Relaxed point defects in AlGa4N5 (P-4m2)

Each is one defect in a periodic cell, named by the atoms that it adds and removes. Nearby atoms may have rearranged, and its site needn't be the most stable one. Unless it was free, the lattice is the bulk crystal's, which may come from another functional.

N in place of one Ga atom (Al16Ga63N81, charge -2), loosely relaxed in r2SCAN+rVV10:
160
Lattice="6.3157 6.3157 0 -6.3157 6.3157 0 0 0 22.2954" pbc="T T T"
N -3.144 3.151 0.003
N -0.002 3.17 0.027
N 3.175 3.178 0.048
N -3.161 6.291 0.018
N 0.007 6.317 0.009
N 3.182 6.298 0.012
N 0.008 9.469 0.015
N 0.002 12.61 0.086
Al -3.154 4.732 1.044
Al -3.165 7.883 1.027
Al 0.005 7.89 1.047
Al 3.176 7.88 1.03
Al 0.002 1.578 1.055
Al 0.003 4.745 1.055
Al 3.171 4.743 1.063
Al 0.008 11.037 1.075
N -1.579 1.582 2.116
N -1.575 4.734 2.115
N 1.581 4.739 2.117
N -4.733 7.896 2.111
N -1.578 7.889 2.103
N 1.59 7.89 2.102
N -1.573 11.045 2.132
N 1.592 11.036 2.122
Ga -1.578 3.157 3.237
Ga 1.581 3.156 3.233
Ga -4.734 6.313 3.228
Ga -1.579 6.316 3.231
Ga 1.582 6.317 3.234
Ga 4.742 6.317 3.237
Ga -1.58 9.462 3.236
Ga 1.584 9.461 3.238
N -3.155 3.154 4.382
N 0.002 3.156 4.379
N -6.311 6.315 4.379
N -3.157 6.314 4.376
N 0.001 6.315 4.376
N 3.16 6.316 4.378
N -3.158 9.47 4.38
N 0.002 9.467 4.379
Ga 0.002 1.578 5.497
Ga -3.159 4.736 5.495
Ga 0 4.737 5.495
Ga 3.157 4.735 5.494
Ga -3.159 7.892 5.497
Ga -0.001 7.891 5.498
Ga 3.158 7.892 5.499
Ga 0.001 11.049 5.494
N -1.579 1.578 6.629
N 1.579 1.578 6.631
N -1.58 4.737 6.628
N 1.579 4.737 6.628
N 4.736 4.736 6.627
N -1.581 7.893 6.63
N 1.578 7.893 6.631
N 1.578 11.052 6.628
Ga -1.582 3.159 7.756
Ga 1.578 3.159 7.757
Ga -4.739 6.314 7.757
Ga -1.582 6.315 7.758
Ga 1.578 6.315 7.758
Ga 4.734 6.314 7.756
Ga -1.582 9.474 7.756
Ga 1.577 9.473 7.757
N -3.16 3.159 8.882
N -0.003 3.161 8.878
N 3.155 3.159 8.882
N -3.161 6.315 8.882
N -0.003 6.315 8.88
N 3.156 6.315 8.882
N 6.312 6.315 8.879
N -0.003 9.475 8.88
Ga -0.005 1.58 10.012
Ga -3.162 4.738 10.021
Ga -0.005 4.738 10.018
Ga 3.154 4.738 10.021
Ga -3.163 7.896 10.018
Ga -0.004 7.896 10.015
Ga 3.155 7.896 10.018
Ga -0.005 11.053 10.017
N -1.58 1.582 11.13
N 1.569 1.581 11.128
N -1.583 4.739 11.134
N 1.572 4.738 11.134
N 4.734 4.738 11.135
N -1.583 7.896 11.129
N 1.574 7.897 11.128
N 1.572 11.054 11.133
Ga -1.581 3.16 12.28
Ga 1.566 3.157 12.278
Ga -4.748 6.32 12.278
Ga -1.584 6.32 12.28
Ga 1.57 6.32 12.277
Ga 4.735 6.32 12.278
Ga -1.584 9.472 12.279
Ga 1.571 9.474 12.277
N -0.008 3.164 13.395
N 3.147 3.151 13.373
N -3.168 6.327 13.376
N -0.006 6.323 13.387
N 3.152 6.326 13.374
N 6.308 6.32 13.393
N -0.006 9.474 13.387
N 3.151 9.474 13.377
Ga -3.168 4.745 14.526
Ga 3.144 4.736 14.515
Ga -3.165 7.898 14.544
Ga -0.008 7.898 14.544
Ga 3.147 7.9 14.536
Ga -0.007 11.054 14.549
Ga -0.007 1.585 14.554
Ga -0.008 4.747 14.554
N 1.579 1.588 15.647
N -4.731 4.737 15.632
N 4.705 4.717 15.614
N -1.607 4.762 15.626
N 1.59 4.758 15.627
N 4.715 7.902 15.639
N -1.587 7.899 15.653
N 1.572 7.903 15.653
Ga -1.545 3.168 16.81
Ga 1.534 3.163 16.824
Ga -4.776 6.339 16.821
Ga -1.586 6.316 16.805
Ga 1.562 6.314 16.797
Ga 4.73 6.312 16.779
Ga -1.581 9.483 16.804
Ga 1.561 9.492 16.798
N -0.009 3.289 17.823
N -0.044 12.448 17.772
N -3.163 3.171 17.905
N 3.153 3.164 17.914
N -3.171 6.328 17.927
N -0.006 6.346 17.926
N 3.15 6.323 17.919
N -0.004 9.456 17.929
Ga 0.004 4.699 19.018
Ga 3.185 7.915 19.025
Ga -3.165 4.744 19.054
Ga 3.149 4.733 19.054
Ga -3.229 7.911 19.074
Ga -0.001 7.9 19.057
Ga -0.02 11.101 19.054
N -0.288 1.068 19.662
N -1.576 4.75 20.196
N 1.576 4.756 20.206
N -1.576 7.89 20.204
N 1.609 7.898 20.202
N -1.601 11.011 20.207
N 1.574 11.045 20.201
N 4.737 7.876 20.269
N -4.615 7.933 20.366
Al -1.554 3.185 21.225
Al 1.584 3.184 21.25
Al -4.81 6.336 21.203
Al -1.591 6.317 21.233
Al 1.602 6.318 21.235
Al 4.822 6.28 21.216
Al -1.588 9.458 21.242
Al 1.588 9.479 21.229

N in place of one Ga atom (Al16Ga63N81, charge +1, atomic moments summing to 0.8 μB), loosely relaxed in r2SCAN+rVV10:
160
Lattice="6.3157 6.3157 0 -6.3157 6.3157 0 0 0 22.2954" pbc="T T T"
N -3.159 6.312 0.001
N 3.156 6.312 0.001
N -3.16 9.47 0.002
N 3.157 9.47 0.002
Al -0.002 1.576 1.061
Al -3.159 4.734 1.066
Al -0.002 4.737 1.063
Al 3.156 4.734 1.066
Al -3.16 7.891 1.067
Al -0.002 7.891 1.063
Al 3.157 7.891 1.067
Al -0.002 11.047 1.063
N 1.576 1.577 2.101
N -1.579 4.736 2.101
N 1.576 4.736 2.101
N -1.58 7.893 2.101
N 1.576 7.893 2.101
N 4.737 7.893 2.101
N -1.58 11.051 2.101
N 1.576 11.051 2.101
Ga -1.579 3.157 3.249
Ga 1.577 3.157 3.249
Ga -4.739 6.315 3.25
Ga 4.737 6.315 3.249
Ga -1.58 9.472 3.249
Ga 1.578 9.472 3.249
Ga -1.58 6.315 3.25
Ga 1.578 6.315 3.25
N -0.001 0 4.38
N -3.159 3.158 4.377
N -0.001 3.159 4.379
N 3.156 3.159 4.377
N -3.16 6.316 4.378
N -0.001 6.316 4.379
N 3.157 6.316 4.378
N -0.001 9.474 4.378
Ga -0.001 1.581 5.51
Ga -3.159 4.737 5.509
Ga -0.001 4.738 5.51
Ga 3.157 4.738 5.509
Ga -3.159 7.896 5.509
Ga -0.001 7.896 5.51
Ga 3.157 7.896 5.509
Ga -0.001 11.052 5.509
N -1.581 1.583 6.641
N 1.578 1.583 6.641
N -4.738 4.738 6.64
N -1.581 4.739 6.641
N 1.578 4.739 6.641
N 4.736 4.738 6.64
N -1.581 7.898 6.641
N 1.578 7.898 6.641
Ga -1.581 3.162 7.769
Ga 1.579 3.162 7.769
Ga -4.739 6.318 7.765
Ga -1.58 6.319 7.767
Ga 1.579 6.319 7.767
Ga 4.738 6.318 7.765
Ga -1.579 9.476 7.768
Ga 1.577 9.476 7.768
N -0.001 0.004 8.903
N -3.161 3.165 8.908
N -0.001 3.162 8.904
N 3.16 3.165 8.908
N -3.161 6.322 8.901
N -0.001 6.322 8.903
N 3.159 6.322 8.901
N -0.001 9.479 8.907
Ga -0.001 1.582 10.023
Ga -3.168 4.747 10.027
Ga -0.001 4.744 10.023
Ga 3.166 4.748 10.027
Ga -3.16 7.898 10.023
Ga -0.001 7.899 10.026
Ga 3.158 7.898 10.024
Ga -0.001 11.059 10.028
N -1.579 1.581 11.163
N 1.577 1.581 11.163
N -1.585 4.748 11.156
N 1.583 4.748 11.156
N -4.746 4.752 11.179
N 4.744 4.752 11.179
N -1.583 7.902 11.165
N 1.581 7.902 11.165
Ga -1.573 3.16 12.271
Ga 1.571 3.161 12.271
Ga -4.757 6.34 12.302
Ga -1.579 6.32 12.278
Ga 1.577 6.32 12.278
Ga 4.755 6.34 12.303
Ga -1.577 9.479 12.282
Ga 1.576 9.479 12.283
N -3.145 3.163 13.416
N 3.143 3.163 13.416
N -0.001 3.267 13.36
N -3.17 6.311 13.42
N -0.001 6.335 13.418
N 3.168 6.311 13.42
N -0.001 9.479 13.423
N -0.001 12.621 13.468
Ga -3.157 4.735 14.538
Ga 3.156 4.735 14.538
Ga -0.001 4.753 14.533
Ga -3.234 7.895 14.483
Ga 0 7.902 14.533
Ga 3.235 7.895 14.485
Ga -0.001 11.047 14.552
N 0.005 1.556 14.815
N -1.226 1.546 15.566
N 1.215 1.545 15.563
N -1.646 7.891 15.649
N 1.644 7.891 15.649
N -1.576 4.732 15.666
N 1.574 4.731 15.666
N -1.582 11.046 15.672
N 1.58 11.046 15.673
Ga -1.521 3.188 16.799
Ga 1.519 3.191 16.802
Ga -4.792 6.264 16.818
Ga -1.592 6.319 16.786
Ga 1.589 6.319 16.786
Ga 4.79 6.266 16.815
Ga -1.592 9.459 16.788
Ga 1.591 9.459 16.788
N -3.123 3.132 17.882
N 3.121 3.131 17.882
N -3.187 6.326 17.889
N -0.001 6.315 17.904
N 3.185 6.326 17.889
N -0.001 9.462 17.906
N -0.001 3.157 17.954
N -0.002 12.613 17.966
Ga -3.157 4.728 19.04
Ga 3.154 4.729 19.04
Ga -0.001 1.572 19.089
Ga -0.002 4.753 19.075
Ga -3.17 7.889 19.056
Ga -0.001 7.889 19.055
Ga 3.168 7.889 19.056
Ga -0.002 11.022 19.082
N -1.589 4.739 20.184
N 1.585 4.739 20.184
N 4.723 4.723 20.185
N -4.735 7.89 20.2
N -1.586 7.891 20.18
N 1.584 7.89 20.18
N 4.733 7.89 20.2
N 1.589 11.038 20.185
Al -1.584 3.158 21.249
Al 1.581 3.158 21.249
Al -4.733 6.307 21.248
Al -1.585 6.316 21.246
Al 1.582 6.316 21.246
Al 4.731 6.307 21.248
Al -1.586 9.464 21.247
Al 1.582 9.464 21.247
N -0.002 3.158 22.29
N -0.002 6.314 22.288
N -0.002 9.469 22.288
N -0.002 12.624 22.288

N in place of one Ga atom (Al16Ga63N81, charge -1, atomic moments summing to 0.7 μB), loosely relaxed in r2SCAN+rVV10:
160
Lattice="6.3157 6.3157 0 -6.3157 6.3157 0 0 0 22.2954" pbc="T T T"
N -0.003 3.184 0.061
N -0.003 12.603 0.117
Al -3.161 4.734 1.033
Al 3.154 4.733 1.034
Al -3.176 7.891 1.035
Al -0.003 7.894 1.039
Al 3.169 7.89 1.034
Al -0.004 1.582 1.084
Al -0.004 4.767 1.066
Al -0.003 11.018 1.083
N 1.583 1.583 2.111
N -1.59 4.746 2.099
N 1.582 4.745 2.099
N -1.588 7.895 2.085
N 1.582 7.894 2.086
N 4.725 7.898 2.112
N -1.596 11.032 2.105
N 1.589 11.033 2.105
Ga -1.587 3.163 3.236
Ga 1.579 3.163 3.237
Ga -4.736 6.31 3.231
Ga -1.587 6.322 3.232
Ga 1.58 6.321 3.233
Ga 4.728 6.309 3.231
Ga -1.59 9.462 3.24
Ga 1.583 9.463 3.239
N -0.004 3.161 4.366
N 3.153 3.157 4.376
N -3.161 6.316 4.371
N -0.004 6.318 4.364
N 3.153 6.315 4.371
N -0.003 9.469 4.366
N 3.156 9.472 4.376
N -0.004 12.626 4.362
Ga -0.003 1.577 5.491
Ga -3.161 4.737 5.499
Ga -0.004 4.739 5.495
Ga 3.154 4.737 5.499
Ga -3.164 7.893 5.5
Ga -0.004 7.893 5.498
Ga 3.156 7.893 5.5
Ga -0.004 11.05 5.495
N 1.573 1.579 6.624
N -1.582 4.738 6.626
N 1.574 4.738 6.626
N 4.734 4.738 6.625
N -1.583 7.895 6.627
N 1.575 7.895 6.627
N 4.735 7.895 6.624
N 1.575 11.053 6.625
Ga -1.581 3.158 7.758
Ga 1.574 3.158 7.758
Ga -4.742 6.317 7.758
Ga -1.583 6.316 7.76
Ga 1.576 6.316 7.76
Ga 4.734 6.317 7.758
Ga -1.583 9.475 7.759
Ga 1.575 9.475 7.759
N -3.161 3.16 8.883
N -0.004 3.16 8.882
N 3.153 3.16 8.883
N -3.163 6.317 8.883
N -0.004 6.317 8.882
N 3.155 6.317 8.883
N 6.312 6.317 8.881
N -0.004 9.476 8.883
Ga -0.003 1.58 10.017
Ga -3.162 4.739 10.021
Ga -0.004 4.739 10.019
Ga 3.155 4.739 10.021
Ga -3.163 7.896 10.021
Ga -0.003 7.897 10.018
Ga 3.157 7.896 10.021
Ga -0.003 11.056 10.019
N -1.579 1.58 11.139
N 1.572 1.58 11.139
N -1.582 4.739 11.139
N 1.574 4.74 11.138
N 4.735 4.739 11.139
N -1.582 7.897 11.136
N 1.575 7.897 11.135
N 1.574 11.055 11.139
Ga -1.579 3.159 12.279
Ga 1.572 3.16 12.279
Ga -4.743 6.318 12.282
Ga -1.582 6.319 12.278
Ga 1.575 6.32 12.278
Ga 4.736 6.318 12.283
Ga -1.582 9.475 12.278
Ga 1.575 9.475 12.278
N -0.004 3.167 13.399
N 3.153 3.158 13.385
N -3.161 6.322 13.39
N -0.004 6.325 13.395
N 3.154 6.322 13.39
N 6.313 6.314 13.403
N -0.003 9.472 13.394
N 3.156 9.474 13.385
Ga -0.004 1.584 14.544
Ga -3.155 4.737 14.528
Ga -0.004 4.748 14.549
Ga 3.148 4.736 14.528
Ga -3.162 7.902 14.537
Ga -0.004 7.899 14.545
Ga 3.155 7.902 14.536
Ga -0.004 11.047 14.55
N 1.584 1.589 15.644
N 4.714 4.718 15.64
N -1.594 4.758 15.648
N 1.586 4.758 15.648
N 4.724 7.905 15.644
N 1.594 11.034 15.639
N -1.586 7.9 15.662
N 1.579 7.9 15.663
Ga -1.526 3.161 16.813
Ga 1.517 3.161 16.813
Ga -4.765 6.323 16.777
Ga -1.586 6.321 16.803
Ga 1.579 6.321 16.803
Ga 4.759 6.323 16.777
Ga -1.588 9.478 16.808
Ga 1.579 9.478 16.808
N -0.004 12.516 17.788
N -3.139 3.163 17.927
N -0.004 3.218 17.887
N 3.131 3.163 17.927
N -3.185 6.315 17.925
N -0.004 6.341 17.926
N 3.178 6.316 17.925
N -0.004 9.464 17.933
Ga -0.004 4.702 19.009
Ga -3.29 7.896 19.02
Ga -0.004 7.9 19.047
Ga 3.279 7.896 19.02
Ga -0.004 11.115 19.024
Ga -3.163 4.738 19.057
Ga 3.155 4.738 19.056
N -0.006 0.984 19.892
N -1.578 4.754 20.198
N 1.57 4.755 20.197
N -1.653 7.896 20.181
N 1.645 7.896 20.18
N -1.579 11.046 20.199
N 1.571 11.046 20.199
N -1.315 1.594 20.257
N 1.312 1.594 20.257
Al -1.521 3.206 21.243
Al 1.514 3.207 21.243
Al -1.602 6.323 21.219
Al 1.595 6.324 21.219
Al -1.597 9.471 21.213
Al 1.59 9.471 21.214
Al -4.825 6.278 21.254
Al 4.819 6.278 21.255
N -3.133 3.147 22.27
N 3.126 3.147 22.27
N -3.19 6.316 22.281
N -0.003 6.328 22.281
N 3.184 6.315 22.281
N -0.004 9.464 22.282

N in place of one Al atom (Al15Ga64N81, charge -2), loosely relaxed in r2SCAN+rVV10:
160
Lattice="6.3157 6.3157 0 -6.3157 6.3157 0 0 0 22.2954" pbc="T T T"
N -3.173 6.32 0.016
N 0.004 9.511 0.004
N 3.149 9.456 0.012
N 6.167 6.335 0.124
N -0.992 1.262 0.578
Al -3.157 4.727 1.047
Al 0.031 4.804 1.028
Al 3.148 7.812 0.963
Al 3.115 4.696 1.058
Al -3.15 7.9 1.082
Al 0.015 7.93 1.053
Al -0.032 11.047 1.109
N 4.744 7.714 1.969
N -1.565 4.733 2.082
N 1.577 4.751 2.141
N -1.529 7.886 2.113
N 1.601 7.885 2.086
N -1.611 10.994 2.121
N 1.577 11.042 2.106
N -4.572 7.889 2.19
Ga -1.464 3.078 3.086
Ga 1.603 3.116 3.194
Ga -4.713 6.35 3.2
Ga -1.568 6.301 3.227
Ga 1.602 6.319 3.234
Ga 4.766 6.25 3.221
Ga 1.619 9.456 3.21
Ga -1.575 9.433 3.26
N -3.075 3.111 4.302
N 0.02 3.134 4.356
N -3.124 6.282 4.397
N 0.02 6.307 4.38
N 3.189 6.31 4.377
N -3.131 9.475 4.416
N 0.04 9.455 4.377
N 0.018 12.605 4.374
Ga 0.016 1.563 5.467
Ga -3.107 4.69 5.451
Ga 0.02 4.712 5.464
Ga 3.182 4.731 5.497
Ga -3.143 7.875 5.481
Ga 0.02 7.88 5.49
Ga 3.193 7.889 5.471
Ga 0.031 11.034 5.485
N -1.557 1.57 6.633
N -4.694 4.711 6.617
N -1.549 4.715 6.631
N 1.593 4.728 6.631
N -4.726 7.88 6.629
N -1.558 7.884 6.639
N 1.609 7.887 6.625
N -1.548 11.046 6.641
Ga -1.561 3.145 7.749
Ga 1.592 3.145 7.741
Ga -4.714 6.297 7.733
Ga -1.562 6.299 7.74
Ga 1.595 6.307 7.742
Ga 4.755 6.31 7.747
Ga -1.563 9.464 7.747
Ga 1.598 9.462 7.745
N -3.142 3.151 8.892
N 0.016 3.15 8.892
N -6.294 6.308 8.885
N -3.142 6.307 8.886
N 0.016 6.31 8.888
N 3.173 6.311 8.888
N -3.145 9.468 8.887
N 0.018 9.468 8.89
Ga 0.012 1.571 10.01
Ga -3.15 4.732 10.012
Ga 0.009 4.732 10.01
Ga 3.165 4.732 10.009
Ga -3.15 7.889 10.007
Ga 0.008 7.889 10.01
Ga 3.166 7.889 10.013
Ga 0.009 11.049 10.011
N -1.57 1.577 11.144
N -4.729 4.737 11.146
N -1.571 4.736 11.145
N 1.587 4.737 11.145
N -4.727 7.894 11.146
N -1.572 7.893 11.144
N 1.586 7.893 11.146
N -1.572 11.053 11.144
Ga -1.574 3.158 12.275
Ga 1.584 3.159 12.276
Ga -4.733 6.317 12.277
Ga -1.575 6.316 12.276
Ga 1.583 6.315 12.278
Ga 4.74 6.316 12.277
Ga -1.576 9.474 12.274
Ga 1.583 9.474 12.276
N 0.002 0.005 13.401
N -3.155 3.162 13.399
N 0.004 3.165 13.4
N 3.162 3.162 13.401
N -3.154 6.32 13.401
N 0.003 6.319 13.402
N 3.16 6.32 13.404
N 0.002 9.477 13.399
Ga -0.001 1.588 14.541
Ga -3.158 4.741 14.541
Ga -0.003 4.742 14.545
Ga 3.156 4.741 14.544
Ga -3.158 7.9 14.542
Ga -0.001 7.899 14.541
Ga 3.155 7.901 14.543
Ga 0 11.057 14.539
N -1.581 1.597 15.655
N 1.577 1.587 15.656
N -4.739 4.746 15.655
N -1.584 4.747 15.662
N 1.576 4.744 15.661
N 4.738 4.745 15.657
N -1.579 7.902 15.659
N 1.574 7.907 15.66
Ga -1.596 3.173 16.817
Ga 1.569 3.165 16.811
Ga -4.742 6.325 16.805
Ga -1.591 6.324 16.816
Ga 1.569 6.324 16.81
Ga 4.742 6.333 16.796
Ga -1.581 9.481 16.807
Ga 1.57 9.488 16.811
N -0.001 0.013 17.914
N -3.181 3.191 17.931
N -0.014 3.157 17.913
N 3.156 3.164 17.909
N -3.175 6.334 17.923
N -0.013 6.326 17.918
N 3.163 6.351 17.89
N -0.007 9.501 17.928
Ga 3.171 4.769 19.033
Ga -0.015 1.588 19.081
Ga -0.039 4.725 19.088
Ga -3.186 4.769 19.115
Ga -3.179 7.91 19.082
Ga -0.014 7.908 19.065
Ga 3.156 7.918 19.07
Ga -0.019 11.088 19.094
N 1.599 4.772 20.094
N 1.56 1.608 20.211
N -1.618 4.729 20.2
N 4.717 4.771 20.2
N -1.591 7.911 20.189
N 1.566 7.923 20.187
N 4.723 7.885 20.174
N -4.784 4.809 20.26
Al 1.593 3.221 21.245
Al -1.606 6.309 21.247
Al 1.501 6.293 21.204
Al -1.575 9.499 21.245
Al 4.631 6.365 21.317
Al 1.583 9.504 21.258
Al -1.474 3.054 21.393
Al -4.81 6.422 21.364
N 0.098 3.515 22.129
N 3.012 6.217 22.267
N -0.036 6.412 22.281
N -3.127 9.462 22.286

N in place of one Al atom (Al15Ga64N81, charge -1, atomic moments summing to 0.7 μB), loosely relaxed in r2SCAN+rVV10:
160
Lattice="6.3157 6.3157 0 -6.3157 6.3157 0 0 0 22.2954" pbc="T T T"
N -3.172 6.325 0.016
N -0.003 9.514 0.009
N 3.146 9.472 0
N 6.157 6.368 0.144
N -0.906 1.286 0.621
Al 0.02 4.767 1.034
Al 3.132 7.858 0.976
Al -3.158 4.736 1.051
Al 3.131 4.712 1.056
Al -3.149 7.904 1.087
Al 0.016 7.916 1.051
Al -0.022 11.039 1.13
N 4.784 7.722 1.961
N -1.566 4.72 2.081
N 1.578 4.743 2.115
N -1.526 7.882 2.106
N 1.605 7.887 2.086
N -1.606 11.003 2.12
N 1.584 11.045 2.107
N -4.587 7.886 2.173
Ga -1.477 3.099 3.13
Ga 1.611 3.111 3.194
Ga 4.788 6.244 3.244
Ga -1.563 6.299 3.231
Ga 1.599 6.308 3.229
Ga -4.703 6.355 3.208
Ga 1.611 9.46 3.222
Ga -1.573 9.431 3.262
N -3.08 3.106 4.302
N 0.024 3.127 4.349
N -6.284 6.289 4.377
N -3.119 6.281 4.391
N 0.024 6.301 4.371
N 3.194 6.311 4.356
N -3.131 9.472 4.405
N 0.037 9.454 4.373
Ga 0.021 1.56 5.482
Ga -3.107 4.693 5.461
Ga 0.023 4.709 5.47
Ga 3.184 4.729 5.496
Ga -3.139 7.874 5.487
Ga 0.021 7.876 5.493
Ga 3.192 7.881 5.479
Ga 0.034 11.031 5.495
N -1.557 1.568 6.628
N -4.692 4.709 6.614
N -1.547 4.713 6.625
N 1.597 4.727 6.623
N -4.721 7.879 6.627
N -1.556 7.882 6.633
N 1.61 7.884 6.62
N -1.549 11.046 6.633
Ga 1.594 3.146 7.745
Ga -4.713 6.296 7.739
Ga -1.561 6.298 7.743
Ga 1.595 6.305 7.746
Ga -1.563 9.463 7.75
Ga 1.6 9.459 7.749
Ga -1.56 3.144 7.752
Ga 4.755 6.307 7.751
N -3.141 3.15 8.89
N 0.017 3.151 8.888
N -6.294 6.306 8.882
N -3.141 6.306 8.883
N 0.016 6.309 8.884
N 3.172 6.309 8.886
N -3.144 9.468 8.885
N 0.019 9.467 8.885
Ga 0.012 1.571 10.01
Ga -3.15 4.732 10.013
Ga 0.009 4.731 10.012
Ga 3.165 4.731 10.012
Ga -3.15 7.888 10.009
Ga 0.009 7.889 10.011
Ga 3.166 7.888 10.014
Ga 0.01 11.047 10.012
N -1.569 1.576 11.143
N -4.73 4.736 11.146
N -1.571 4.736 11.144
N 1.587 4.736 11.146
N -4.728 7.893 11.145
N -1.572 7.893 11.142
N 1.586 7.892 11.146
N -1.571 11.052 11.144
Ga -1.575 3.157 12.274
Ga 1.583 3.158 12.275
Ga -4.734 6.317 12.276
Ga -1.575 6.316 12.274
Ga 1.582 6.315 12.277
Ga 4.74 6.316 12.275
Ga -1.576 9.473 12.273
Ga 1.582 9.473 12.275
N 0.001 0.006 13.405
N -3.155 3.162 13.402
N 0.002 3.163 13.403
N 3.161 3.162 13.403
N -3.155 6.32 13.403
N 0.002 6.319 13.404
N 3.16 6.32 13.405
N 0.001 9.477 13.402
Ga -0.004 1.588 14.54
Ga -3.16 4.742 14.537
Ga -0.004 4.741 14.54
Ga 3.156 4.741 14.539
Ga -3.159 7.9 14.538
Ga -0.003 7.899 14.538
Ga 3.154 7.901 14.54
Ga -0.002 11.057 14.535
N -1.585 1.596 15.665
N 1.576 1.589 15.66
N -4.741 4.748 15.658
N -1.585 4.748 15.665
N 1.575 4.745 15.663
N 4.735 4.745 15.663
N -1.581 7.903 15.665
N 1.572 7.907 15.665
Ga -1.596 3.176 16.81
Ga 1.568 3.167 16.803
Ga -4.745 6.327 16.798
Ga -1.592 6.325 16.809
Ga 1.566 6.324 16.801
Ga 4.733 6.33 16.795
Ga -1.586 9.483 16.804
Ga 1.566 9.49 16.801
N -0.005 0.013 17.917
N -3.185 3.196 17.933
N -0.013 3.167 17.919
N 3.15 3.165 17.922
N -3.177 6.337 17.928
N -0.013 6.328 17.925
N 3.152 6.339 17.906
N -0.009 9.499 17.932
Ga 3.153 4.757 19.044
Ga 3.143 7.92 19.049
Ga -0.014 1.592 19.063
Ga -0.028 4.738 19.078
Ga -3.195 4.775 19.099
Ga -3.181 7.909 19.08
Ga -0.015 7.91 19.062
Ga -0.018 11.084 19.079
N 1.584 4.762 20.147
N 1.553 1.603 20.216
N -1.618 4.745 20.194
N 4.721 4.765 20.202
N -1.591 7.912 20.197
N 1.566 7.927 20.192
N 4.716 7.901 20.163
N -4.79 4.811 20.264
Al -1.602 6.319 21.247
Al 1.528 6.314 21.214
Al 4.643 6.362 21.247
Al -1.584 9.495 21.248
Al -1.538 3.121 21.299
Al 1.575 3.194 21.259
Al -4.792 6.415 21.347
Al 1.57 9.507 21.253
N 0.033 3.39 22.168
N 3.071 6.267 22.273
N -0.021 6.373 22.285
N -3.142 9.472 22.29
